Relaxed point defects in AuAgSc2O4 (Pbcm)

Each is one defect in a periodic cell, named by the atoms that it adds and removes. Nearby atoms may have rearranged, and its site needn't be the most stable one. Unless it was free, the lattice is the bulk crystal's, which may come from another functional.

One interstitial Au atom (Ag16Au17O64Sc32, charge +1), loosely relaxed in r2SCAN+rVV10:
129
Lattice="-12.7942 0 0 -6.3971 -11.0912 0 -6.3971 0 12.3015" pbc="T T T"
Sc -8.828 -1.423 0.006
O -15.205 -10.672 1.007
O -12.02 -10.669 1.022
O -8.802 -10.675 0.974
O -18.403 -10.648 1.019
O -16.834 -7.904 1.005
O -13.575 -7.872 1.038
O -10.424 -7.901 0.973
O -7.233 -7.892 1.03
O -15.206 -5.125 0.986
O -12.02 -5.132 1.024
O -8.799 -5.129 0.967
O -5.637 -5.088 1.026
O -10.449 -2.38 1.036
O -7.177 -2.37 1.02
O -13.617 -2.341 1.026
O -4.022 -2.347 0.971
Ag -15.628 -9.131 2.768
Au -18.373 -10.632 3.047
Au -12.014 -10.668 3.051
Ag -8.794 -10.685 3.055
Ag -10.404 -7.906 3.057
Au -7.355 -7.913 3.059
Au -13.41 -7.758 3.069
Ag -17.445 -7.378 3.103
Ag -15.19 -5.103 3.056
Au -12.01 -5.137 3.059
Ag -8.815 -5.122 3.057
Au -5.675 -4.95 3.056
Au -10.571 -2.495 3.056
Au -7.047 -2.483 3.052
Au -13.648 -2.336 3.057
Ag -3.973 -2.319 3.054
Ag -8.753 -0.514 3.123
O -21.595 -10.673 5.135
O -18.413 -10.654 5.073
O -15.193 -10.663 5.108
O -12.013 -10.669 5.079
O -16.825 -7.895 5.12
O -13.569 -7.862 5.087
O -10.423 -7.897 5.14
O -7.225 -7.889 5.086
O -15.204 -5.121 5.127
O -12.018 -5.125 5.093
O -8.799 -5.13 5.145
O -5.631 -5.094 5.086
O -16.814 -2.352 5.136
O -10.443 -2.376 5.077
O -7.177 -2.369 5.085
O -13.615 -2.342 5.086
Sc -20.029 -9.742 6.137
Sc -16.784 -9.741 6.11
Sc -13.624 -9.741 6.106
Sc -10.39 -9.743 6.133
Sc -18.391 -6.972 6.15
Sc -15.234 -6.966 6.119
Sc -8.836 -6.972 6.142
Sc -16.786 -4.19 6.141
Sc -13.63 -4.197 6.132
Sc -10.392 -4.213 6.135
Sc -15.233 -1.423 6.143
Sc -12.012 -1.417 6.122
Sc -8.823 -1.415 6.132
Sc -5.587 -1.425 6.143
Sc -11.988 -6.969 6.166
Sc -7.235 -4.201 6.158
O -15.194 -8.811 7.104
O -8.802 -8.818 7.137
O -16.821 -6.039 7.12
O -10.417 -6.035 7.145
O -15.196 -3.268 7.135
O -8.818 -3.249 7.119
O -10.423 -0.511 7.098
O -4.024 -0.491 7.137
O -18.41 -8.827 7.171
O -12.019 -8.834 7.177
O -19.999 -6.056 7.186
O -13.616 -6.045 7.177
O -18.41 -3.276 7.191
O -12.011 -3.267 7.159
O -13.598 -0.503 7.18
O -7.214 -0.503 7.164
Ag -21.57 -8.811 9.218
Au -18.398 -8.826 9.202
Ag -15.18 -8.815 9.189
Au -12.003 -8.823 9.205
Au -20.026 -6.05 9.215
Ag -16.835 -6.035 9.196
Au -13.625 -6.049 9.205
Ag -10.44 -6.035 9.224
Au -18.395 -3.272 9.222
Ag -15.189 -3.256 9.215
Au -11.995 -3.269 9.19
Ag -8.791 -3.257 9.202
Ag -16.837 -0.513 9.218
Au -13.626 -0.504 9.214
Ag -10.441 -0.495 9.185
Au -7.221 -0.502 9.199
O -18.421 -8.833 11.234
O -12.023 -8.813 11.237
O -13.601 -6.06 11.234
O -20.015 -6.049 11.244
O -12.011 -3.277 11.219
O -7.199 -0.501 11.234
O -21.59 -8.806 11.307
O -15.201 -8.816 11.273
O -16.82 -6.04 11.273
O -10.43 -6.045 11.306
O -18.412 -3.271 11.254
O -8.799 -3.272 11.282
O -15.221 -3.247 11.299
O -16.819 -0.524 11.305
O -13.624 -0.507 11.25
O -10.422 -0.49 11.268
Sc -23.198 -9.75 12.226
Sc -13.636 -4.2 12.245
Sc -20.018 -9.748 12.288
Sc -16.786 -9.744 12.277
Sc -13.637 -9.741 12.279
Sc -21.632 -6.96 12.292
Sc -18.388 -6.974 12.259
Sc -15.235 -6.972 12.272
Sc -12.002 -6.967 12.292
Sc -20.027 -4.199 12.289
Sc -16.793 -4.217 12.278
Sc -10.391 -4.188 12.277
Sc -18.412 -1.422 12.294
Sc -11.985 -1.426 12.261
Sc -8.836 -1.423 12.264

O in place of one Ag atom (Ag15Au16O65Sc32, charge -1), loosely relaxed in r2SCAN+rVV10:
128
Lattice="-12.7942 0 0 -6.3971 -11.0912 0 -6.3971 0 12.3015" pbc="T T T"
Sc -13.606 -4.161 0.003
Sc -3.973 -4.163 -0.001
Sc -16.726 -9.732 0.076
Sc -13.636 -9.723 0.072
Sc -8.81 -1.344 0.071
O -18.423 -10.634 1.025
O -15.166 -10.636 1
O -11.963 -10.63 1.039
O -8.791 -10.634 0.968
O -16.798 -7.851 0.992
O -10.398 -7.877 0.973
O -7.193 -7.858 1.036
O -13.572 -7.834 1.048
O -15.178 -5.087 0.993
O -11.992 -5.084 1.033
O -8.78 -5.094 0.987
O -5.599 -5.082 1.039
O -13.592 -2.306 1.032
O -10.416 -2.322 0.997
O -7.165 -2.316 1.046
O -3.998 -2.315 0.982
Au -18.52 -10.65 3.05
Au -11.967 -10.625 3.072
Ag -8.783 -10.627 3.068
Au -13.577 -7.851 3.077
Ag -10.415 -7.879 3.058
Au -7.205 -7.855 3.075
Ag -16.786 -7.81 3.06
Ag -15.16 -5.1 3.075
Au -11.974 -5.079 3.064
Ag -8.761 -5.09 3.068
Au -5.578 -5.089 3.073
Au -13.61 -2.321 3.067
Ag -10.425 -2.312 3.073
Au -7.188 -2.318 3.073
Ag -4.019 -2.313 3.063
O -16.003 -10.356 4.065
O -18.527 -10.654 5.084
O -14.954 -10.726 5.061
O -11.966 -10.609 5.106
O -19.983 -7.857 5.113
O -13.573 -7.854 5.108
O -10.394 -7.862 5.144
O -16.808 -7.776 5.136
O -12.001 -5.071 5.099
O -8.782 -5.096 5.15
O -5.596 -5.087 5.109
O -16.794 -2.321 5.144
O -13.597 -2.321 5.102
O -7.18 -2.337 5.102
O -21.582 -10.637 5.166
O -15.175 -5.084 5.157
O -10.397 -2.332 5.151
Sc -16.738 -9.733 5.887
Sc -10.354 -9.706 6.149
Sc -15.216 -6.936 6.149
Sc -11.965 -6.922 6.123
Sc -8.81 -6.937 6.146
Sc -16.768 -4.162 6.147
Sc -10.375 -4.167 6.139
Sc -7.201 -4.176 6.139
Sc -11.979 -1.38 6.125
Sc -5.574 -1.383 6.108
Sc -20.003 -9.709 6.193
Sc -13.559 -9.671 6.195
Sc -18.363 -6.949 6.173
Sc -13.615 -4.158 6.16
Sc -15.213 -1.386 6.151
Sc -8.812 -1.433 6.157
O -18.349 -8.817 7.149
O -15.197 -8.802 7.08
O -10.404 -6.003 7.14
O -8.78 -3.247 7.147
O -4.015 -0.463 7.148
O -10.387 -0.425 7.053
O -11.973 -8.762 7.204
O -8.789 -8.765 7.168
O -19.985 -6.016 7.198
O -16.794 -5.992 7.16
O -13.576 -6.018 7.19
O -15.184 -3.23 7.155
O -11.994 -3.236 7.188
O -5.601 -3.232 7.185
O -13.591 -0.489 7.211
O -7.19 -0.467 7.164
Ag -21.558 -8.769 9.246
Au -18.358 -8.798 9.19
Ag -15.197 -8.788 9.17
Au -11.968 -8.775 9.238
Au -19.996 -6.01 9.226
Ag -16.807 -5.995 9.229
Au -13.593 -6.014 9.221
Ag -10.417 -6.001 9.22
Au -18.379 -3.235 9.216
Ag -15.167 -3.215 9.236
Au -11.977 -3.236 9.218
Ag -8.765 -3.243 9.224
Ag -16.816 -0.461 9.231
Au -13.596 -0.473 9.242
Au -7.209 -0.463 9.2
Ag -10.421 -0.424 9.152
O -18.405 -8.79 11.231
O -18.396 -3.243 11.247
O -11.991 -3.244 11.248
O -7.192 -0.472 11.229
O -21.57 -8.768 11.318
O -15.173 -8.768 11.26
O -11.982 -8.792 11.263
O -19.98 -6.009 11.253
O -16.796 -6 11.298
O -13.58 -6.013 11.25
O -10.4 -6.001 11.299
O -15.175 -3.215 11.314
O -8.78 -3.236 11.297
O -16.803 -0.461 11.309
O -13.572 -0.471 11.268
O -10.4 -0.468 11.252
Sc -16.769 -9.709 12.248
Sc -13.608 -9.706 12.278
Sc -21.606 -6.938 12.299
Sc -18.369 -6.945 12.282
Sc -15.209 -6.936 12.291
Sc -11.967 -6.942 12.299
Sc -16.761 -4.152 12.294
Sc -13.61 -4.153 12.294
Sc -18.367 -1.385 12.288
Sc -11.968 -1.383 12.287
Sc -8.817 -1.383 12.282

O in place of one Ag atom (Ag15Au16O65Sc32, charge -3), loosely relaxed in r2SCAN+rVV10:
128
Lattice="-12.7942 0 0 -6.3971 -11.0912 0 -6.3971 0 12.3015" pbc="T T T"
Sc -13.622 -4.158 0
Sc -7.222 -4.155 0.006
Sc -8.84 -1.372 0.047
Sc -13.647 -9.726 0.072
Sc -10.379 -4.119 0.112
Sc -11.967 -1.398 0.093
Sc -16.75 -9.729 0.163
O -8.836 -10.629 0.932
O -15.153 -10.665 1.009
O -18.491 -10.62 1.009
O -11.973 -10.634 1.032
O -10.411 -7.889 0.967
O -7.213 -7.862 1.024
O -16.814 -7.811 0.96
O -13.592 -7.839 1.045
O -15.195 -5.089 0.984
O -8.774 -5.11 1.009
O -5.607 -5.081 1.039
O -13.641 -2.326 1.04
O -4.017 -2.316 0.98
O -12.026 -5.093 1.054
O -10.395 -2.297 1.085
O -7.172 -2.317 1.053
Au -18.751 -10.705 3.037
Ag -16.77 -7.623 3.047
Au -11.953 -10.652 3.073
Ag -8.808 -10.651 3.069
Au -13.585 -7.874 3.083
Ag -10.423 -7.905 3.063
Au -7.203 -7.867 3.074
Ag -8.706 -5.161 3.077
Ag -15.152 -5.104 3.083
Au -11.992 -5.098 3.08
Au -5.572 -5.087 3.085
Au -13.638 -2.346 3.083
Au -7.152 -2.346 3.085
Ag -4.005 -2.332 3.073
Ag -9.717 -0.923 3.053
O -16.59 -9.857 3.51
O -14.896 -10.826 5.134
O -18.602 -10.741 5.087
O -11.917 -10.666 5.105
O -19.967 -7.884 5.115
O -13.552 -7.869 5.112
O -18.372 -5.102 5.125
O -11.993 -5.111 5.104
O -8.741 -5.129 5.142
O -13.601 -2.365 5.117
O -7.132 -2.376 5.11
O -10.365 -2.339 5.108
O -21.586 -10.665 5.194
O -10.38 -7.897 5.153
O -16.783 -7.698 5.159
O -15.158 -5.11 5.177
O -16.773 -2.358 5.162
Sc -16.666 -9.789 5.478
Sc -13.596 -9.767 6.142
Sc -11.95 -6.965 6.15
Sc -8.797 -6.962 6.149
Sc -10.342 -4.146 6.054
Sc -11.921 -1.419 6.106
Sc -5.551 -1.419 6.146
Sc -19.976 -9.745 6.224
Sc -10.347 -9.741 6.178
Sc -18.338 -6.987 6.205
Sc -15.201 -6.982 6.2
Sc -16.744 -4.199 6.161
Sc -13.597 -4.186 6.163
Sc -7.184 -4.192 6.164
Sc -15.188 -1.411 6.16
Sc -8.799 -1.406 6.161
O -15.188 -8.844 7.037
O -10.396 -0.403 7.009
O -10.381 -6.01 7.123
O -8.761 -3.293 7.149
O -21.576 -8.782 7.187
O -18.368 -8.823 7.153
O -11.961 -8.801 7.213
O -19.979 -6.039 7.208
O -16.78 -6.001 7.212
O -13.548 -6.039 7.21
O -18.368 -3.274 7.223
O -15.166 -3.262 7.179
O -11.964 -3.279 7.181
O -16.783 -0.5 7.188
O -13.583 -0.535 7.233
O -7.106 -0.534 7.238
Ag -15.228 -8.83 9.12
Ag -10.437 -0.386 9.104
Au -18.377 -8.797 9.179
Au -11.966 -8.793 9.241
Au -19.998 -6.02 9.23
Au -13.592 -6.023 9.231
Ag -10.41 -5.995 9.196
Au -11.974 -3.254 9.21
Ag -8.771 -3.264 9.214
Au -13.605 -0.497 9.249
Au -7.168 -0.511 9.244
Ag -21.577 -8.793 9.262
Ag -16.808 -5.978 9.272
Au -18.362 -3.249 9.258
Ag -15.177 -3.241 9.255
Ag -16.826 -0.468 9.27
O -18.433 -8.782 11.227
O -15.201 -8.759 11.226
O -12.012 -3.247 11.247
O -10.427 -0.478 11.22
O -21.598 -8.791 11.336
O -11.987 -8.797 11.269
O -19.988 -6.011 11.256
O -16.814 -5.97 11.338
O -13.599 -6.007 11.259
O -10.416 -5.988 11.275
O -18.386 -3.24 11.297
O -15.199 -3.238 11.335
O -8.797 -3.242 11.287
O -13.586 -0.475 11.273
O -7.196 -0.503 11.264
O -16.833 -0.448 11.352
Sc -16.791 -9.713 12.216
Sc -13.632 -9.713 12.246
Sc -21.625 -6.939 12.283
Sc -18.382 -6.942 12.294
Sc -15.229 -6.938 12.282
Sc -11.981 -6.946 12.285
Sc -10.382 -4.165 12.299
Sc -11.982 -1.385 12.281
Sc -8.834 -1.381 12.27

O in place of one Ag atom (Ag15Au16O65Sc32, charge -2, atomic moments summing to 0.9 μB), loosely relaxed in r2SCAN+rVV10:
128
Lattice="-12.7942 0 0 -6.3971 -11.0912 0 -6.3971 0 12.3015" pbc="T T T"
Sc -7.217 -4.158 -0.001
Sc -8.834 -1.373 0.043
Sc -13.641 -9.729 0.077
Sc -10.371 -4.12 0.107
Sc -11.955 -1.404 0.073
Sc -16.742 -9.73 0.156
O -15.153 -10.667 1.029
O -18.483 -10.632 1.049
O -11.965 -10.634 1.036
O -8.813 -10.631 0.96
O -10.407 -7.885 0.969
O -7.204 -7.867 1.032
O -16.803 -7.816 0.972
O -13.582 -7.84 1.045
O -15.186 -5.087 0.987
O -8.768 -5.108 1.008
O -5.601 -5.084 1.04
O -13.622 -2.32 1.048
O -4.007 -2.316 0.983
O -12.018 -5.094 1.05
O -10.393 -2.295 1.075
O -7.164 -2.321 1.051
Ag -16.716 -7.606 3.049
Au -18.718 -10.732 3.074
Au -11.956 -10.648 3.072
Ag -8.822 -10.645 3.073
Au -13.577 -7.861 3.079
Ag -10.423 -7.89 3.064
Au -7.205 -7.867 3.077
Ag -8.709 -5.151 3.075
Ag -15.146 -5.088 3.081
Au -11.991 -5.095 3.076
Au -5.576 -5.088 3.082
Au -7.129 -2.361 3.08
Au -13.626 -2.336 3.082
Ag -4.011 -2.335 3.073
Ag -9.638 -0.981 3.06
O -16.767 -9.921 3.474
O -14.983 -10.769 5.102
O -18.603 -10.744 5.098
O -11.938 -10.662 5.103
O -19.972 -7.893 5.116
O -13.559 -7.865 5.108
O -16.777 -7.74 5.144
O -18.378 -5.104 5.119
O -11.998 -5.11 5.1
O -8.744 -5.124 5.14
O -13.598 -2.358 5.111
O -7.14 -2.364 5.106
O -10.381 -2.327 5.106
O -21.584 -10.657 5.18
O -10.387 -7.893 5.153
O -15.164 -5.112 5.171
O -16.781 -2.353 5.159
Sc -16.719 -9.786 5.613
Sc -10.346 -4.145 6.05
Sc -13.613 -9.758 6.122
Sc -8.803 -6.958 6.145
Sc -11.934 -1.436 6.133
Sc -8.812 -1.399 6.135
Sc -19.996 -9.741 6.243
Sc -10.363 -9.734 6.172
Sc -18.343 -6.984 6.185
Sc -15.203 -6.979 6.196
Sc -11.955 -6.96 6.155
Sc -16.751 -4.196 6.157
Sc -13.601 -4.19 6.159
Sc -7.191 -4.188 6.165
Sc -15.197 -1.412 6.156
Sc -5.558 -1.416 6.151
O -15.211 -8.849 7.04
O -10.404 -0.398 7.024
O -18.337 -8.842 7.133
O -10.384 -6.004 7.123
O -8.769 -3.274 7.139
O -21.585 -8.782 7.188
O -11.982 -8.804 7.209
O -19.974 -6.045 7.201
O -16.787 -6.009 7.195
O -13.559 -6.039 7.208
O -18.374 -3.27 7.217
O -15.168 -3.26 7.169
O -11.97 -3.284 7.183
O -16.785 -0.491 7.177
O -13.593 -0.531 7.234
O -7.136 -0.518 7.214
Ag -15.217 -8.828 9.129
Ag -10.425 -0.395 9.123
Au -18.362 -8.808 9.172
Au -11.967 -8.796 9.241
Au -19.992 -6.024 9.225
Au -13.593 -6.022 9.231
Ag -10.408 -5.994 9.199
Au -11.971 -3.255 9.212
Ag -8.767 -3.254 9.21
Ag -15.173 -3.24 9.249
Au -7.177 -0.497 9.231
Ag -21.577 -8.793 9.267
Ag -16.807 -5.983 9.262
Au -18.361 -3.245 9.252
Ag -16.824 -0.46 9.264
Au -13.603 -0.493 9.253
O -18.423 -8.79 11.222
O -15.19 -8.766 11.236
O -12.002 -3.247 11.247
O -10.409 -0.474 11.237
O -21.592 -8.796 11.343
O -11.976 -8.805 11.275
O -19.985 -6.01 11.251
O -16.804 -5.972 11.332
O -13.59 -6.014 11.258
O -10.409 -5.993 11.28
O -18.382 -3.241 11.29
O -15.191 -3.237 11.33
O -8.786 -3.239 11.289
O -13.58 -0.473 11.277
O -7.187 -0.495 11.258
O -16.827 -0.44 11.349
Sc -16.783 -9.71 12.228
Sc -13.623 -9.713 12.245
Sc -21.615 -6.939 12.284
Sc -18.374 -6.942 12.282
Sc -15.221 -6.937 12.286
Sc -11.975 -6.946 12.29
Sc -20.01 -4.161 12.3
Sc -10.375 -4.164 12.298
Sc -11.974 -1.387 12.283
Sc -8.823 -1.385 12.274

O in place of one Sc atom (Ag16Au16O65Sc31, charge -1), loosely relaxed in r2SCAN+rVV10:
128
Lattice="-12.7942 0 0 -6.3971 -11.0912 0 -6.3971 0 12.3015" pbc="T T T"
Sc -10.451 -9.716 0.003
Sc -7.213 -9.715 0.001
Sc -13.604 -4.19 0.02
Sc -10.364 -4.175 0.001
Sc -3.974 -4.16 0.008
Sc -2.434 -1.393 0.007
Sc -5.617 -1.304 0.011
Sc -16.676 -9.739 0.105
Sc -15.155 -7.007 0.101
O -8.761 -10.654 0.986
O -18.404 -10.644 1.048
O -16.83 -7.857 1.047
O -10.388 -7.867 1.017
O -7.177 -7.851 1.037
O -15.186 -5.079 1.022
O -8.767 -5.102 1.004
O -10.419 -2.353 0.988
O -13.574 -2.32 1.047
O -4 -2.331 0.998
O -11.81 -10.728 1.147
O -11.971 -5.05 1.052
O -5.606 -5.095 1.057
O -7.18 -2.329 1.07
O -15.42 -10.877 1.216
O -13.504 -7.478 1.255
Ag -8.768 -10.657 3.034
Au -7.181 -7.842 3.044
Au -18.377 -10.651 3.06
Au -11.928 -10.656 3.113
Ag -16.801 -7.865 3.105
Ag -10.439 -7.87 3.071
Ag -15.164 -5.085 3.087
Au -11.969 -5.072 3.072
Ag -8.746 -5.074 3.064
Au -5.596 -5.081 3.075
Au -13.585 -2.328 3.068
Ag -10.423 -2.344 3.057
Au -7.182 -2.308 3.084
Ag -4.031 -2.321 3.068
Ag -15.257 -10.785 3.182
Au -13.547 -7.694 3.191
O -21.579 -10.674 5.101
O -18.342 -10.654 5.088
O -12.024 -10.626 5.148
O -10.42 -7.851 5.145
O -7.154 -7.831 5.068
O -11.988 -5.093 5.117
O -8.774 -5.076 5.14
O -5.594 -5.084 5.111
O -13.574 -2.322 5.103
O -10.388 -2.328 5.148
O -7.18 -2.311 5.118
O -15.148 -10.629 5.216
O -16.775 -7.873 5.175
O -13.57 -7.874 5.208
O -15.172 -5.105 5.168
O -16.795 -2.329 5.156
Sc -19.98 -9.726 6.038
Sc -10.364 -9.719 6.095
Sc -8.801 -6.933 6.088
Sc -16.76 -9.71 6.188
Sc -13.591 -9.712 6.235
Sc -18.36 -6.943 6.16
Sc -15.203 -6.942 6.192
Sc -11.956 -6.94 6.207
Sc -16.761 -4.167 6.155
Sc -13.601 -4.166 6.15
Sc -10.365 -4.167 6.155
Sc -7.202 -4.165 6.157
Sc -15.2 -1.395 6.151
Sc -11.964 -1.4 6.151
Sc -8.804 -1.399 6.171
Sc -5.566 -1.393 6.155
O -8.736 -8.798 7.013
O -18.427 -8.812 7.147
O -13.574 -0.45 7.146
O -3.988 -0.453 7.138
O -15.186 -8.781 7.197
O -11.947 -8.8 7.224
O -19.984 -6.028 7.183
O -16.801 -6.005 7.163
O -13.574 -6.003 7.214
O -10.363 -6.011 7.16
O -18.387 -3.252 7.196
O -11.99 -3.251 7.198
O -15.171 -3.236 7.15
O -8.776 -3.244 7.157
O -10.401 -0.478 7.153
O -7.175 -0.502 7.22
Ag -21.555 -8.668 9.027
Au -18.331 -8.769 9.181
Au -19.992 -6.027 9.224
Ag -16.83 -6.012 9.246
Au -13.586 -6.003 9.242
Au -18.387 -3.254 9.228
Ag -15.154 -3.229 9.236
Au -11.974 -3.247 9.239
Ag -8.748 -3.248 9.24
Au -13.592 -0.545 9.185
Ag -10.435 -0.464 9.229
Au -7.189 -0.486 9.247
Ag -16.8 -0.444 9.221
Ag -15.173 -8.778 9.269
Au -11.989 -8.798 9.26
Ag -10.4 -5.981 9.252
O -22.106 -8.477 10.947
O -18.17 -8.685 11.143
O -20.003 -6.035 11.243
O -18.401 -3.254 11.244
O -13.585 -0.712 11.152
O -15.155 -8.782 11.321
O -12.02 -8.811 11.276
O -16.789 -5.999 11.311
O -13.582 -6.016 11.258
O -10.4 -5.975 11.323
O -15.182 -3.262 11.304
O -11.983 -3.263 11.259
O -8.765 -3.242 11.307
O -10.392 -0.473 11.284
O -7.181 -0.491 11.26
O -16.793 -0.437 11.287
O -21.119 -9.03 11.893
Sc -18.399 -7.02 12.279
Sc -15.223 -6.952 12.299
Sc -11.949 -6.951 12.26
Sc -13.602 -4.154 12.293
Sc -18.344 -1.394 12.296
Sc -15.166 -1.342 12.281

O in place of one Sc atom (Ag16Au16O65Sc31, charge -3), loosely relaxed in r2SCAN+rVV10:
128
Lattice="-12.7942 0 0 -6.3971 -11.0912 0 -6.3971 0 12.3015" pbc="T T T"
Sc -12.045 -7.004 0.004
Sc -13.638 -4.175 0.007
Sc -10.395 -4.161 0.01
Sc -11.978 -1.371 0.004
Sc -2.467 -1.378 0.032
Sc -8.808 -1.314 0.008
O -12.432 -10.367 0.465
O -18.441 -10.62 1.021
O -8.773 -10.62 0.972
O -10.428 -7.884 1.02
O -16.833 -7.847 1.014
O -7.214 -7.835 1.038
O -15.218 -5.056 0.988
O -12.015 -5.052 1.047
O -8.788 -5.091 1.015
O -5.634 -5.076 1.041
O -13.609 -2.306 1.04
O -10.443 -2.329 0.99
O -4.035 -2.348 0.974
O -15.409 -10.756 1.105
O -7.187 -2.295 1.056
O -13.619 -7.58 1.155
O -11.438 -10.956 1.41
Au -18.399 -10.628 3.029
Ag -8.762 -10.612 3.038
Ag -4.042 -2.365 3.05
Ag -15.163 -10.617 3.096
Ag -16.811 -7.851 3.067
Ag -10.453 -7.875 3.085
Au -13.617 -7.786 3.12
Au -7.231 -7.83 3.052
Ag -15.187 -5.089 3.057
Au -11.993 -5.068 3.067
Ag -8.782 -5.087 3.077
Au -5.608 -5.077 3.063
Au -13.621 -2.313 3.058
Ag -10.413 -2.3 3.052
Au -7.201 -2.297 3.074
Au -11.865 -10.696 3.314
O -18.39 -10.629 5.06
O -8.845 -10.62 5.124
O -16.802 -7.837 5.141
O -7.211 -7.811 5.081
O -15.187 -5.081 5.149
O -12.007 -5.074 5.11
O -5.611 -5.066 5.101
O -13.598 -2.316 5.091
O -10.406 -2.315 5.135
O -7.184 -2.293 5.117
O -4.041 -2.308 5.149
O -15.149 -10.606 5.174
O -13.596 -7.878 5.165
O -10.413 -7.868 5.173
O -8.796 -5.082 5.156
O -12.048 -10.591 5.284
Sc -20.025 -9.698 6.051
Sc -16.784 -9.695 6.106
Sc -18.381 -6.922 6.141
Sc -15.222 -6.921 6.147
Sc -11.985 -6.925 6.142
Sc -16.776 -4.151 6.143
Sc -10.384 -4.15 6.149
Sc -7.223 -4.151 6.141
Sc -15.224 -1.378 6.108
Sc -11.985 -1.377 6.119
Sc -8.826 -1.375 6.123
Sc -10.375 -9.688 6.225
Sc -8.824 -6.924 6.159
Sc -13.619 -4.151 6.153
Sc -5.592 -1.39 6.209
Sc -13.64 -9.685 6.274
O -21.543 -8.772 7.134
O -18.435 -8.8 7.082
O -16.814 -5.988 7.14
O -10.412 -5.99 7.144
O -15.191 -3.216 7.133
O -8.794 -3.217 7.134
O -13.595 -0.434 7.085
O -10.422 -0.445 7.111
O -15.243 -8.749 7.167
O -11.997 -8.742 7.236
O -13.597 -5.998 7.19
O -7.196 -6 7.176
O -18.406 -3.252 7.198
O -12.006 -3.224 7.171
O -16.785 -0.47 7.158
O -7.23 -0.492 7.227
Au -18.306 -8.702 9.101
Au -13.647 -0.582 9.108
Ag -21.535 -8.779 9.213
Ag -15.212 -8.742 9.245
Au -20.015 -5.993 9.215
Ag -16.837 -5.984 9.242
Au -13.623 -5.997 9.23
Ag -10.417 -6.008 9.233
Au -18.401 -3.242 9.236
Ag -15.198 -3.235 9.235
Au -11.987 -3.25 9.214
Ag -8.783 -3.221 9.221
Ag -16.802 -0.458 9.23
Ag -10.46 -0.444 9.193
Au -11.998 -8.761 9.265
Au -7.238 -0.48 9.254
O -18.122 -8.529 11.041
O -13.696 -0.848 11.05
O -21.762 -8.668 11.212
O -20.003 -5.989 11.232
O -12.011 -3.257 11.234
O -15.185 -8.759 11.304
O -12.035 -8.775 11.273
O -16.81 -5.969 11.323
O -13.615 -6.005 11.255
O -10.437 -5.988 11.302
O -15.227 -3.275 11.312
O -18.425 -3.233 11.253
O -8.791 -3.217 11.29
O -16.84 -0.461 11.281
O -10.395 -0.474 11.258
O -7.215 -0.477 11.262
Sc -16.889 -9.686 12.222
Sc -12.072 -1.294 12.209
Sc -23.076 -9.701 12.298
Sc -13.631 -9.7 12.293
Sc -21.587 -7.006 12.293
Sc -15.262 -6.933 12.298
Sc -11.976 -6.935 12.288
Sc -10.392 -4.153 12.285
Sc -13.638 -4.132 12.282
